Relaxed surfaces of Sc2CSe (P63/mmc)

Miller indices refer to the conventional cell with roughly a = 3.5 Å, c = 12.3 Å. A slab's termination, or an adsorbate's site, needn't be the most stable one. Unless it was free, the lattice is the bulk crystal's, which may come from another functional.

A (10-10) slab with H added as an adsorbate (C12HSc24Se12), relaxed in r2SCAN with the first 32 atoms held:
49
Lattice="7.0171 0 0 0 12.2902 0 0 0 25.0283" pbc="T T F"
Se 1.754 3.073 6.104
Se 5.263 3.073 6.104
Sc 0 1.268 7.334
Sc 3.509 1.268 7.334
Sc 0 4.877 7.334
Sc 3.509 4.877 7.334
C 1.754 0.078 8.346
C 5.263 0.078 8.346
C 1.754 6.067 8.346
C 5.263 6.067 8.346
Se 0 3.073 9.238
Se 3.509 3.073 9.238
Sc 0 7.353 9.238
Sc 3.509 7.353 9.238
Sc 0 11.083 9.238
Sc 3.509 11.083 9.238
Sc 1.754 1.207 10.251
Sc 5.263 1.207 10.251
Sc 1.754 4.938 10.251
Sc 5.263 4.938 10.251
Se 1.754 9.218 10.251
Se 5.263 9.218 10.251
C 0 0 11.264
C 3.509 0 11.264
C 0 6.145 11.264
C 3.509 6.145 11.264
Se 1.754 3.073 12.277
Se 5.263 3.073 12.277
Sc 1.754 7.353 12.277
Sc 5.263 7.353 12.277
Sc 1.754 11.083 12.277
Sc 5.263 11.083 12.277
Sc 3.55 1.117 13.172
Sc 6.977 1.116 13.172
Sc 0 5.046 13.229
Sc 3.508 5.046 13.229
Se 0.002 9.223 13.218
Se 3.507 9.223 13.218
C 1.755 6.285 14.184
C 5.263 6.285 14.182
C 5.263 12.141 14.195
C 1.754 12.191 14.201
H 1.751 0.59 15.089
Sc 0.01 7.433 15.172
Sc 3.5 7.433 15.172
Sc 3.583 10.925 15.184
Sc 6.946 10.926 15.182
Se 1.756 9.244 16.425
Se 5.264 9.211 16.445

A (10-10) slab with NH2 added as an adsorbate (C12H2NSc24Se12), relaxed in r2SCAN with the first 32 atoms held:
51
Lattice="7.0171 0 0 0 12.2902 0 0 0 25.0283" pbc="T T F"
Se 1.754 3.073 6.104
Se 5.263 3.073 6.104
Sc 0 1.268 7.334
Sc 3.509 1.268 7.334
Sc 0 4.877 7.334
Sc 3.509 4.877 7.334
C 1.754 0.078 8.346
C 5.263 0.078 8.346
C 1.754 6.067 8.346
C 5.263 6.067 8.346
Se 0 3.073 9.238
Se 3.509 3.073 9.238
Sc 0 7.353 9.238
Sc 3.509 7.353 9.238
Sc 0 11.083 9.238
Sc 3.509 11.083 9.238
Sc 1.754 1.207 10.251
Sc 5.263 1.207 10.251
Sc 1.754 4.938 10.251
Sc 5.263 4.938 10.251
Se 1.754 9.218 10.251
Se 5.263 9.218 10.251
C 0 0 11.264
C 3.509 0 11.264
C 0 6.145 11.264
C 3.509 6.145 11.264
Se 1.754 3.073 12.277
Se 5.263 3.073 12.277
Sc 1.754 7.353 12.277
Sc 5.263 7.353 12.277
Sc 1.754 11.083 12.277
Sc 5.263 11.083 12.277
Sc 3.509 1.114 13.237
Sc 3.508 5.032 13.237
Se 0 9.218 13.234
Se 3.509 9.218 13.236
Sc 0 1.27 13.495
Sc 7.016 4.874 13.495
C 1.769 6.292 14.21
C 5.248 6.292 14.21
C 1.769 12.143 14.21
C 5.248 12.143 14.21
N 0.001 3.072 14.868
Sc 0 7.445 15.187
Sc 3.508 7.431 15.187
Sc 0 10.991 15.187
Sc 3.508 11.004 15.187
H 0.807 3.071 15.489
H 6.217 3.071 15.498
Se 1.751 9.218 16.477
Se 5.265 9.218 16.478

A (10-10) slab with NH2 added as an adsorbate (C12H2NSc24Se12), relaxed in r2SCAN with the first 32 atoms held:
51
Lattice="7.0171 0 0 0 12.2902 0 0 0 25.0283" pbc="T T F"
Se 1.754 3.073 6.104
Se 5.263 3.073 6.104
Sc 0 1.268 7.334
Sc 3.509 1.268 7.334
Sc 0 4.877 7.334
Sc 3.509 4.877 7.334
C 1.754 0.078 8.346
C 5.263 0.078 8.346
C 1.754 6.067 8.346
C 5.263 6.067 8.346
Se 0 3.073 9.238
Se 3.509 3.073 9.238
Sc 0 7.353 9.238
Sc 3.509 7.353 9.238
Sc 0 11.083 9.238
Sc 3.509 11.083 9.238
Sc 1.754 1.207 10.251
Sc 5.263 1.207 10.251
Sc 1.754 4.938 10.251
Sc 5.263 4.938 10.251
Se 1.754 9.218 10.251
Se 5.263 9.218 10.251
C 0 0 11.264
C 3.509 0 11.264
C 0 6.145 11.264
C 3.509 6.145 11.264
Se 1.754 3.073 12.277
Se 5.263 3.073 12.277
Sc 1.754 7.353 12.277
Sc 5.263 7.353 12.277
Sc 1.754 11.083 12.277
Sc 5.263 11.083 12.277
Sc 3.456 5.023 13.136
Sc 0.001 1.095 13.229
Sc 3.509 1.093 13.231
Sc 0.058 5.018 13.155
Se 0.002 9.219 13.203
Se 3.513 9.212 13.21
C 1.741 6.268 14.173
C 5.279 6.282 14.216
C 1.757 12.152 14.182
C 5.267 12.151 14.184
Sc 0.104 7.51 15.144
Sc 3.433 7.46 15.177
Sc 3.52 10.987 15.166
Sc 7.014 11 15.171
N 4.998 5.889 15.642
H 5.001 4.898 15.862
H 5.473 6.368 16.425
Se 1.764 9.212 16.435
Se 5.283 9.194 16.413
